Relaxed structures: In0.625Ga0.375As0.9375Sb0.0625/In0.625Ga0.375As on InP(110)

Each layer is strained to the substrate's lattice, and an alloy is one quasirandom cell.

A superlattice of the two layers (As62Ga24In40Sb2), relaxed in r2SCAN:
128
Lattice="8.3226 0 0 0 11.77 0 0 0 33.7891" pbc="T T T"
As 2.082 10.143 0.917
In 4.183 5.958 1.025
In 8.298 5.971 1.029
As 6.239 10.081 1.039
In 4.178 11.677 1.017
In 8.304 11.669 1.029
As 2.081 4.428 1.124
As 6.239 4.376 1.133
In 2.081 2.865 3.23
As 4.265 7.463 3.161
As 8.218 7.456 3.193
In 2.086 8.886 3.218
Ga 6.237 8.879 3.203
As 0.004 1.277 3.255
As 4.158 1.283 3.267
In 6.242 2.855 3.277
As 2.092 4.486 5.269
In 4.197 5.989 5.298
In 8.277 5.953 5.327
As 6.23 10.261 5.292
Ga 8.297 11.638 5.254
Ga 4.198 11.722 5.336
As 6.216 4.366 5.42
As 2.102 10.366 5.404
As 4.262 1.438 7.321
Sb 8.233 1.443 7.326
In 2.175 2.998 7.39
Ga 6.153 2.97 7.408
As 0 7.536 7.405
As 4.16 7.534 7.409
Ga 2.082 8.888 7.39
Ga 6.241 8.876 7.389
As 6.218 4.311 9.464
In 8.277 5.942 9.504
In 4.195 5.969 9.536
As 6.224 10.106 9.543
As 2.104 10.198 9.451
In 4.197 11.732 9.501
As 2.09 4.433 9.568
In 8.296 11.653 9.592
In 2.082 2.89 11.693
In 6.236 2.881 11.695
As 4.27 7.439 11.7
As 8.207 7.438 11.667
In 2.089 8.864 11.706
Ga 6.227 8.866 11.679
As 0.002 1.305 11.772
As 4.156 1.31 11.756
As 2.087 4.515 13.727
In 8.271 5.972 13.826
As 6.223 10.251 13.76
Ga 8.293 11.643 13.76
Ga 4.196 11.715 13.805
As 6.214 4.38 13.852
In 4.195 6.003 13.86
As 2.103 10.35 13.896
As 4.257 1.44 15.777
Sb 8.23 1.484 15.808
In 2.189 3.013 15.83
Ga 6.128 2.998 15.848
As 0 7.557 15.906
Ga 2.097 8.886 15.903
Ga 6.226 8.876 15.863
As 4.161 7.485 16.028
As 6.115 4.426 17.853
As 6.226 10.182 17.943
In 4.181 0.015 17.987
As 2.196 4.503 17.97
Ga 4.175 5.936 17.986
In 8.299 5.912 17.963
As 2.106 10.213 17.957
In 8.314 11.707 18.07
As 0.001 1.502 20.149
In 2.125 3.021 20.146
In 6.199 3.022 20.098
As 4.173 7.16 20.127
In 2.13 8.764 20.136
In 6.201 8.772 20.148
As 4.164 1.376 20.242
As 8.32 7.276 20.204
As 2.078 4.614 22.235
As 6.248 4.608 22.203
Ga 4.165 5.938 22.258
Ga 0 5.967 22.253
As 2.184 10.256 22.3
As 6.142 10.264 22.311
In 0.003 11.729 22.262
Ga 4.162 11.712 22.255
As 4.162 1.397 24.215
As 0 7.46 24.216
As 0.002 1.519 24.334
In 2.121 3.005 24.284
In 6.205 3.004 24.261
As 4.164 7.352 24.313
Ga 2.118 8.782 24.278
Ga 6.208 8.785 24.288
As 6.242 10.149 26.336
As 2.082 10.152 26.318
As 2.191 4.492 26.42
As 6.134 4.487 26.404
In -0.001 5.939 26.383
Ga 4.164 5.927 26.372
In -0.001 11.718 26.398
In 4.163 11.719 26.401
As 0 1.473 28.524
As 4.164 7.186 28.49
As 4.163 1.346 28.647
In 2.122 2.995 28.578
In 6.202 2.996 28.57
As 0 7.293 28.628
In 2.12 8.784 28.55
In 6.205 8.789 28.58
Ga 4.161 5.935 30.605
As 2.079 4.596 30.663
As 6.244 4.599 30.658
Ga 0 5.952 30.657
As 2.179 10.279 30.706
As 6.146 10.283 30.748
In 0.003 11.739 30.659
Ga 4.161 11.725 30.687
As 4.162 7.399 32.597
As 8.32 7.443 32.617
As 4.162 1.408 32.654
In 2.102 3.002 32.735
In 6.223 2.99 32.715
Ga 2.101 8.786 32.662
Ga 6.219 8.787 32.71
As 0.001 1.487 32.759
